Relaxed structures from a DFT study of interstitial Cu at the coherent twin boundary on (111) in SiC (F-43m)

They can include metastable forms and reference structures, such as a clean host or a free molecule. Learned potentials proposed many of the starting structures, and made any amorphous part.

A guest at one site (C168CuSi168, charge +1), relaxed in r2SCAN:
337
Lattice="9.2414 -5.3355 0 0 10.671 0 0 0 35.2273" pbc="T T T"
Cu 3.08 1.779 0.645
C 7.696 -2.665 1.878
C 0 0 1.88
C 3.08 -0.03 1.903
C 6.16 0 1.88
C 9.237 0.004 1.878
C 1.514 2.683 1.903
C 4.647 2.683 1.903
C 7.706 2.67 1.878
C 3.08 5.336 1.88
C 6.165 5.339 1.878
C 1.539 7.998 1.878
C 4.621 7.998 1.878
Si 6.161 -3.557 2.518
Si 9.227 -3.561 2.523
Si 4.631 -0.899 2.523
Si 7.7 -0.889 2.517
Si 6.175 1.774 2.523
Si 7.701 4.447 2.517
Si 1.536 4.461 2.523
Si 4.624 4.461 2.523
Si 0 7.114 2.518
Si 3.08 7.114 2.517
Si 1.529 9.772 2.523
Si 3.08 1.779 2.721
C 6.161 -3.557 4.401
C 9.239 -3.559 4.407
C 4.624 -0.889 4.407
C 7.703 -0.89 4.4
C 6.162 1.776 4.407
C 1.541 4.449 4.407
C 4.619 4.449 4.407
C 7.699 4.445 4.4
C 0 7.114 4.401
C 3.08 7.116 4.4
C 1.537 9.782 4.407
C 3.08 1.779 4.515
Si 3.08 -1.779 5.039
Si 6.165 -1.78 5.04
Si 7.705 0.887 5.04
Si -0.001 3.557 5.039
Si 6.161 3.557 5.039
Si 9.237 3.555 5.04
Si 1.54 6.23 5.04
Si 4.62 6.23 5.04
Si 7.697 6.222 5.04
Si 1.516 0.876 5.071
Si 4.645 0.876 5.071
Si 3.08 3.585 5.071
C 3.08 -1.778 6.919
C 6.163 -1.779 6.919
C 1.533 0.886 6.937
C 4.627 0.886 6.937
C 7.703 0.888 6.919
C 0 3.557 6.919
C 3.08 3.565 6.937
C 6.16 3.557 6.919
C 9.239 3.556 6.919
C 1.54 6.227 6.919
C 4.62 6.227 6.919
C 7.699 6.223 6.919
Si 4.622 -2.666 7.558
Si 7.701 -2.669 7.558
Si 3.08 -0.003 7.565
Si 6.167 -0.004 7.566
Si 1.537 2.67 7.565
Si 4.623 2.67 7.565
Si 7.7 2.666 7.558
Si 0.001 5.336 7.558
Si 3.08 5.343 7.566
Si 6.159 5.336 7.558
Si 9.235 5.332 7.566
Si 1.539 8.005 7.558
C 4.621 -2.667 9.444
C 7.702 -2.669 9.444
C 3.08 0 9.448
C 6.163 -0.001 9.448
C 1.54 2.668 9.448
C 4.621 2.668 9.448
C 7.7 2.667 9.444
C 0.001 5.336 9.444
C 3.08 5.339 9.448
C 6.16 5.336 9.444
C 9.239 5.334 9.448
C 1.54 8.004 9.444
Si 7.7 -4.446 10.076
Si 3.08 -1.779 10.076
Si 6.162 -1.78 10.076
Si 1.539 0.889 10.077
Si 4.622 0.889 10.077
Si 7.702 0.889 10.076
Si -0.001 3.557 10.076
Si 3.08 3.558 10.077
Si 6.161 3.557 10.076
Si 9.24 3.556 10.076
Si 1.54 6.226 10.076
Si 4.621 6.226 10.076
C 7.701 -4.446 11.956
C 3.08 -1.779 11.956
C 6.161 -1.779 11.956
C 1.54 0.889 11.956
C 4.621 0.889 11.956
C 7.702 0.889 11.956
C 0 3.557 11.956
C 3.08 3.557 11.956
C 6.161 3.557 11.956
C 1.54 6.225 11.956
C 4.621 6.225 11.956
C 0 8.892 11.956
Si 6.161 -3.557 12.587
Si 1.54 -0.89 12.586
Si 4.621 -0.89 12.586
Si 7.701 -0.889 12.586
Si 0 1.779 12.586
Si 3.08 1.778 12.586
Si 6.161 1.779 12.586
Si 1.54 4.447 12.586
Si 4.621 4.446 12.586
Si 7.701 4.446 12.586
Si 0 7.114 12.587
Si 3.08 7.114 12.586
C 6.161 -3.557 14.469
C 1.54 -0.889 14.468
C 4.621 -0.889 14.468
C 7.701 -0.889 14.468
C 0 1.779 14.468
C 3.081 1.778 14.468
C 6.161 1.779 14.468
C 1.54 4.446 14.468
C 4.621 4.446 14.468
C 7.701 4.446 14.468
C 0 7.114 14.469
C 3.081 7.114 14.468
Si 4.621 -2.668 15.096
Si 7.701 -2.668 15.096
Si 0 0 15.096
Si 3.081 0 15.096
Si 6.161 0 15.096
Si 1.54 2.668 15.096
Si 4.621 2.668 15.096
Si 7.701 2.668 15.096
Si 0 5.335 15.096
Si 3.081 5.335 15.096
Si 6.161 5.335 15.096
Si 1.54 8.003 15.096
C 4.621 -2.668 16.98
C 7.701 -2.668 16.98
C 0 0 16.98
C 3.081 0 16.98
C 6.161 0 16.98
C 1.54 2.668 16.98
C 4.621 2.668 16.98
C 7.701 2.668 16.98
C 0 5.335 16.98
C 3.081 5.335 16.98
C 6.161 5.335 16.98
C 1.54 8.003 16.98
Si 7.701 -4.446 17.606
Si 3.081 -1.779 17.607
Si 6.161 -1.779 17.606
Si 1.54 0.889 17.606
Si 4.621 0.889 17.606
Si 7.701 0.889 17.606
Si 0 3.557 17.607
Si 3.081 3.557 17.606
Si 6.161 3.557 17.607
Si 1.54 6.225 17.606
Si 4.621 6.225 17.606
Si 0 8.892 17.606
C 7.701 -4.446 19.492
C 3.081 -1.779 19.492
C 6.161 -1.779 19.492
C 1.54 0.889 19.492
C 4.621 0.889 19.492
C 7.701 0.889 19.492
C 0 3.557 19.492
C 3.081 3.557 19.492
C 6.161 3.557 19.492
C 1.54 6.225 19.492
C 4.621 6.225 19.492
C 0 8.892 19.492
Si 6.161 -3.557 20.117
Si 1.54 -0.889 20.117
Si 4.621 -0.889 20.117
Si 7.701 -0.889 20.117
Si 0 1.778 20.117
Si 3.081 1.778 20.117
Si 6.161 1.778 20.117
Si 1.54 4.446 20.117
Si 4.621 4.446 20.117
Si 7.701 4.446 20.117
Si 0 7.114 20.117
Si 3.081 7.114 20.117
C 6.161 -3.557 22.004
C 1.54 -0.889 22.004
C 4.621 -0.889 22.004
C 7.701 -0.889 22.004
C 0 1.778 22.004
C 3.081 1.779 22.004
C 6.161 1.778 22.004
C 1.54 4.446 22.004
C 4.621 4.446 22.004
C 7.701 4.446 22.004
C 0 7.114 22.004
C 3.081 7.114 22.004
Si 4.621 -2.668 22.627
Si 7.701 -2.668 22.627
Si 0 0 22.627
Si 3.08 0 22.627
Si 6.161 0 22.627
Si 1.54 2.668 22.626
Si 4.621 2.668 22.627
Si 7.701 2.668 22.627
Si 0 5.336 22.627
Si 3.08 5.336 22.627
Si 6.161 5.336 22.627
Si 1.54 8.003 22.627
C 4.621 -2.668 24.516
C 7.701 -2.668 24.516
C 0 0 24.516
C 3.08 0 24.515
C 6.161 0 24.516
C 1.54 2.668 24.515
C 4.621 2.668 24.515
C 7.701 2.668 24.516
C 0 5.336 24.516
C 3.08 5.336 24.516
C 6.161 5.336 24.516
C 1.54 8.003 24.516
Si 7.701 -4.446 25.141
Si 3.08 -1.779 25.141
Si 6.161 -1.778 25.141
Si 1.54 0.89 25.141
Si 4.62 0.89 25.141
Si 7.701 0.89 25.141
Si 0 3.557 25.141
Si 3.08 3.557 25.141
Si 6.161 3.557 25.141
Si 1.54 6.225 25.141
Si 4.621 6.225 25.141
Si 0 8.893 25.141
C 7.701 -4.446 27.037
C 3.08 -1.779 27.038
C 6.16 -1.778 27.037
C 1.541 0.89 27.036
C 4.62 0.89 27.036
C 7.701 0.89 27.037
C 0 3.557 27.038
C 3.08 3.556 27.036
C 6.161 3.557 27.038
C 1.54 6.224 27.037
C 4.621 6.224 27.037
C 0 8.893 27.037
Si 4.621 -2.668 27.655
Si 7.7 -2.667 27.655
Si 0.001 0.001 27.653
Si 3.08 0 27.654
Si 6.159 0.001 27.653
Si 1.54 2.668 27.654
Si 4.62 2.668 27.654
Si 7.702 2.668 27.655
Si -0.001 5.336 27.655
Si 3.08 5.334 27.653
Si 6.161 5.336 27.655
Si 1.54 8.003 27.655
C 7.699 -2.666 29.548
C 0.003 0.002 29.545
C 3.08 0 29.547
C 6.157 0.002 29.545
C 9.239 0.001 29.548
C 1.54 2.668 29.547
C 4.621 2.668 29.547
C 7.703 2.67 29.548
C 3.08 5.332 29.545
C 6.163 5.337 29.548
C 1.54 8.001 29.548
C 4.62 8.001 29.548
Si 6.161 -3.557 30.169
Si 9.24 -3.555 30.164
Si 1.541 -0.891 30.164
Si 4.619 -0.891 30.164
Si 7.695 -0.885 30.162
Si 3.08 1.779 30.166
Si 6.162 1.78 30.164
Si 1.538 4.447 30.164
Si 4.622 4.447 30.164
Si 7.707 4.45 30.162
Si 0 7.114 30.169
Si 3.08 7.107 30.162
C 6.161 -3.557 32.066
C 9.239 -3.551 32.06
C 4.617 -0.893 32.06
C 7.687 -0.881 32.055
C 3.08 1.779 32.062
C 6.163 1.784 32.06
C 1.534 4.446 32.06
C 4.626 4.446 32.06
C 7.715 4.455 32.055
C 0 7.114 32.066
C 3.08 7.098 32.055
C 1.544 9.778 32.06
Si 7.703 -4.441 32.686
Si 6.155 -1.779 32.686
Si 9.221 -1.767 32.655
Si 1.537 0.888 32.671
Si 4.623 0.888 32.671
Si 7.699 0.895 32.686
Si 3.08 3.56 32.671
Si 6.18 3.569 32.655
Si 1.536 6.221 32.686
Si 4.624 6.221 32.686
Si 0.005 8.892 32.686
Si 3.08 8.87 32.655
C 9.157 -1.73 34.549
C 6.245 3.606 34.549
C 3.08 8.796 34.549
C 7.708 -4.432 34.583
C 6.145 -1.779 34.583
C 1.517 0.876 34.561
C 4.643 0.876 34.561
C 7.694 0.903 34.583
C 3.08 3.584 34.561
C 1.532 6.212 34.583
C 4.629 6.212 34.583
C 0.015 8.892 34.583
Si 3.08 -0.178 35.146
Si 1.385 2.757 35.146
Si 4.775 2.757 35.146
Si 7.667 -2.665 35.219
Si 6.168 -0.004 35.219
Si 9.223 0.028 35.219
Si 7.734 2.67 35.219
Si 3.08 5.345 35.219
Si 9.233 5.331 35.219
Si 6.179 5.364 35.219
Si 1.525 7.974 35.219
Si 4.635 7.974 35.219

A guest at one site (C168CuSi168, charge +1), relaxed in r2SCAN:
337
Lattice="9.2414 -5.3355 0 0 10.671 0 0 0 35.2273" pbc="T T T"
Cu 1.541 0.889 1.244
C 7.677 -2.654 1.877
C 3.145 -0.038 1.908
C 6.167 0 1.88
C 9.238 0.004 1.88
C 1.541 2.741 1.908
C 4.645 2.681 1.877
C 7.7 2.662 1.88
C 3.084 5.339 1.88
C 6.156 5.336 1.88
C 9.178 5.298 1.908
C 1.541 7.975 1.877
C 4.623 7.998 1.88
Si 4.652 -0.908 2.528
Si 7.701 -0.878 2.518
Si 6.172 1.773 2.518
Si 9.232 1.771 2.518
Si 7.67 4.428 2.528
Si 1.541 4.482 2.528
Si 4.622 4.458 2.518
Si 3.091 7.107 2.518
Si 6.151 7.108 2.518
Si 9.158 -3.509 2.585
Si 3.164 1.826 2.585
Si 1.541 9.685 2.585
C 9.235 -3.554 4.432
C 4.628 -0.894 4.408
C 7.703 -0.889 4.402
C 3.087 1.782 4.432
C 6.161 1.776 4.402
C 9.24 1.779 4.402
C 4.619 4.446 4.402
C 7.694 4.441 4.408
C 1.54 4.454 4.408
C 3.082 7.115 4.402
C 6.161 7.112 4.402
C 1.54 9.773 4.432
Si 6.167 -1.782 5.042
Si 1.54 0.889 5.047
Si 7.701 0.889 5.039
Si 6.155 3.553 5.042
Si 1.54 6.231 5.042
Si 4.621 6.224 5.039
Si 3.092 -1.785 5.05
Si 4.632 0.882 5.05
Si 0 3.57 5.05
Si 3.08 3.57 5.05
Si 9.23 3.55 5.05
Si 7.69 6.217 5.05
C 3.083 -1.781 6.924
C 6.163 -1.781 6.92
C 1.54 0.889 6.921
C 4.623 0.887 6.924
C 7.701 0.889 6.919
C 0 3.56 6.924
C 3.08 3.559 6.924
C 6.158 3.555 6.92
C 9.238 3.555 6.924
C 1.54 6.227 6.92
C 4.621 6.224 6.919
C 7.698 6.222 6.924
Si 4.623 -2.67 7.561
Si 7.701 -2.669 7.561
Si 3.082 -0.002 7.561
Si 6.163 -0.002 7.561
Si 1.54 2.669 7.561
Si 4.62 2.667 7.561
Si 7.698 2.666 7.561
Si 0 5.338 7.561
Si 3.08 5.338 7.561
Si 6.158 5.333 7.561
Si 9.24 5.334 7.561
Si 1.54 8.003 7.561
C 4.621 -2.669 9.445
C 7.701 -2.669 9.445
C 0 -0.001 9.444
C 3.08 -0.001 9.444
C 6.161 -0.001 9.445
C 1.54 2.667 9.444
C 4.62 2.667 9.445
C 7.7 2.667 9.445
C 0 5.336 9.445
C 3.08 5.336 9.445
C 6.16 5.334 9.445
C 1.54 8.003 9.445
Si 3.081 -1.779 10.075
Si 6.161 -1.779 10.076
Si 1.54 0.889 10.075
Si 4.621 0.888 10.075
Si 7.701 0.889 10.076
Si 0 3.557 10.075
Si 3.08 3.557 10.075
Si 6.16 3.556 10.076
Si 1.54 6.225 10.076
Si 4.62 6.224 10.076
Si 7.7 6.224 10.075
Si -0.001 8.892 10.075
C 7.701 -4.447 11.955
C 3.08 -1.779 11.955
C 6.161 -1.779 11.955
C 1.54 0.889 11.955
C 4.62 0.889 11.955
C 7.701 0.889 11.955
C 0 3.557 11.955
C 3.08 3.557 11.955
C 6.16 3.557 11.955
C 1.54 6.225 11.955
C 4.62 6.224 11.955
C -0.001 8.892 11.955
Si 6.16 -3.557 12.586
Si 1.54 -0.89 12.585
Si 4.62 -0.89 12.586
Si 7.701 -0.89 12.586
Si -0.001 1.778 12.585
Si 3.08 1.778 12.585
Si 6.16 1.778 12.586
Si 1.54 4.446 12.586
Si 4.62 4.446 12.586
Si 7.701 4.446 12.586
Si -0.001 7.114 12.586
Si 3.08 7.114 12.586
C 6.16 -3.557 14.467
C 1.54 -0.889 14.467
C 4.62 -0.889 14.467
C 7.701 -0.889 14.467
C -0.001 1.779 14.467
C 3.08 1.779 14.467
C 6.16 1.778 14.467
C 1.54 4.446 14.467
C 4.62 4.446 14.467
C 7.701 4.446 14.467
C -0.001 7.114 14.467
C 3.08 7.114 14.467
Si 4.62 -2.668 15.096
Si 7.701 -2.668 15.096
Si -0.001 0 15.096
Si 3.08 0 15.096
Si 6.16 0 15.096
Si 1.54 2.668 15.096
Si 4.62 2.668 15.096
Si 7.701 2.668 15.096
Si -0.001 5.336 15.096
Si 3.08 5.336 15.096
Si 6.16 5.336 15.096
Si 1.54 8.003 15.096
C 4.62 -2.667 16.98
C 7.701 -2.667 16.98
C -0.001 0 16.98
C 3.08 0 16.98
C 6.16 0 16.98
C 1.54 2.668 16.98
C 4.62 2.668 16.98
C 7.701 2.668 16.98
C -0.001 5.336 16.98
C 3.08 5.336 16.98
C 6.16 5.336 16.98
C 1.54 8.004 16.98
Si 7.701 -4.446 17.607
Si 3.08 -1.778 17.607
Si 6.16 -1.778 17.607
Si 1.54 0.89 17.606
Si 4.62 0.89 17.607
Si 7.701 0.89 17.607
Si -0.001 3.557 17.607
Si 3.08 3.557 17.607
Si 6.16 3.557 17.607
Si 1.54 6.225 17.607
Si 4.62 6.225 17.607
Si -0.001 8.893 17.607
C 7.701 -4.446 19.492
C 3.08 -1.778 19.492
C 6.16 -1.778 19.492
C 1.54 0.89 19.492
C 4.62 0.89 19.492
C 7.701 0.89 19.492
C 0 3.558 19.492
C 3.08 3.558 19.492
C 6.16 3.558 19.492
C 1.54 6.225 19.492
C 4.62 6.225 19.492
C 0 8.893 19.492
Si 6.16 -3.556 20.117
Si 1.54 -0.889 20.117
Si 4.62 -0.889 20.117
Si 7.701 -0.889 20.117
Si 0 1.779 20.117
Si 3.08 1.779 20.117
Si 6.16 1.779 20.117
Si 1.54 4.447 20.117
Si 4.62 4.447 20.117
Si 7.701 4.447 20.117
Si 0 7.115 20.117
Si 3.08 7.115 20.117
C 6.161 -3.556 22.004
C 1.54 -0.889 22.005
C 4.62 -0.889 22.005
C 7.701 -0.888 22.004
C 0 1.779 22.005
C 3.08 1.779 22.005
C 6.161 1.779 22.004
C 1.54 4.447 22.005
C 4.62 4.447 22.004
C 7.701 4.447 22.005
C 0 7.115 22.004
C 3.08 7.115 22.004
Si 4.62 -2.667 22.627
Si 7.701 -2.667 22.627
Si 0 0.001 22.627
Si 3.08 0.001 22.627
Si 6.161 0.001 22.627
Si 1.54 2.669 22.627
Si 4.62 2.669 22.627
Si 7.701 2.668 22.627
Si 0 5.336 22.627
Si 3.08 5.336 22.627
Si 6.161 5.336 22.627
Si 1.54 8.004 22.627
C 4.621 -2.667 24.516
C 7.701 -2.667 24.516
C 0 0.001 24.516
C 3.08 0.001 24.516
C 6.161 0.001 24.516
C 1.54 2.669 24.516
C 4.621 2.669 24.516
C 7.701 2.668 24.516
C 0 5.336 24.516
C 3.08 5.336 24.516
C 6.161 5.336 24.516
C 1.54 8.004 24.516
Si 7.701 -4.445 25.142
Si 3.08 -1.778 25.142
Si 6.161 -1.777 25.142
Si 1.54 0.89 25.142
Si 4.621 0.89 25.142
Si 7.701 0.89 25.142
Si 0 3.558 25.142
Si 3.081 3.558 25.142
Si 6.161 3.558 25.142
Si 1.54 6.225 25.142
Si 4.621 6.226 25.142
Si 0 8.893 25.142
C 7.701 -4.445 27.038
C 3.08 -1.778 27.038
C 6.16 -1.777 27.038
C 1.54 0.89 27.038
C 4.621 0.89 27.038
C 7.701 0.89 27.039
C 0 3.558 27.038
C 3.081 3.558 27.038
C 6.162 3.558 27.038
C 1.54 6.224 27.038
C 4.621 6.226 27.039
C 0.001 8.893 27.038
Si 4.62 -2.667 27.656
Si 7.7 -2.666 27.655
Si 0 0.001 27.655
Si 3.081 0.001 27.655
Si 6.161 0.001 27.656
Si 1.54 2.669 27.655
Si 4.622 2.669 27.655
Si 7.702 2.669 27.656
Si 0 5.336 27.656
Si 3.081 5.336 27.656
Si 6.162 5.337 27.656
Si 1.54 8.003 27.655
C 4.62 -2.667 29.549
C 7.699 -2.666 29.547
C 0 0 29.548
C 3.081 0 29.548
C 6.16 0.002 29.549
C 1.541 2.669 29.548
C 4.624 2.67 29.547
C 7.703 2.669 29.549
C 0 5.335 29.549
C 3.081 5.335 29.549
C 6.162 5.337 29.549
C 1.541 8.001 29.547
Si 6.159 -3.555 30.167
Si 9.239 -3.555 30.162
Si 4.621 -0.889 30.168
Si 7.699 -0.888 30.167
Si 3.084 1.781 30.162
Si 6.164 1.781 30.167
Si 1.541 4.447 30.168
Si 4.624 4.448 30.167
Si 7.702 4.447 30.168
Si 0.001 7.112 30.167
Si 3.081 7.112 30.167
Si 1.541 9.779 30.162
C 6.157 -3.554 32.062
C 9.237 -3.554 32.056
C 4.621 -0.889 32.065
C 7.697 -0.887 32.062
C 3.086 1.782 32.056
C 6.166 1.782 32.062
C 1.541 4.446 32.065
C 4.626 4.449 32.062
C 7.702 4.447 32.065
C 0.001 7.109 32.062
C 3.081 7.109 32.062
C 1.541 9.777 32.056
Si 1.541 0.89 32.647
Si 7.694 -4.442 32.673
Si 6.16 -1.778 32.688
Si 9.235 -1.774 32.673
Si 4.629 0.893 32.673
Si 7.702 0.889 32.687
Si 3.088 3.562 32.673
Si 6.163 3.558 32.688
Si 1.541 6.223 32.688
Si 4.621 6.225 32.687
Si 0 8.884 32.673
Si 3.081 8.884 32.673
C 1.541 0.889 34.503
C 6.161 -1.779 34.585
C 9.222 -1.76 34.571
C 4.648 0.897 34.571
C 7.702 0.889 34.583
C 9.235 3.53 34.571
C 3.101 3.576 34.571
C 6.162 3.557 34.585
C 1.541 6.225 34.585
C 4.621 6.225 34.583
C 7.675 6.232 34.571
C 3.088 8.866 34.571
Si 3.166 -0.049 35.143
Si 1.541 2.766 35.143
Si 9.157 5.286 35.143
Si 7.696 -2.665 35.213
Si 6.176 -0.004 35.216
Si 9.238 0.014 35.216
Si 4.627 2.671 35.213
Si 7.691 2.657 35.216
Si 3.085 5.35 35.216
Si 6.147 5.332 35.216
Si 1.541 7.997 35.213
Si 4.632 7.992 35.216
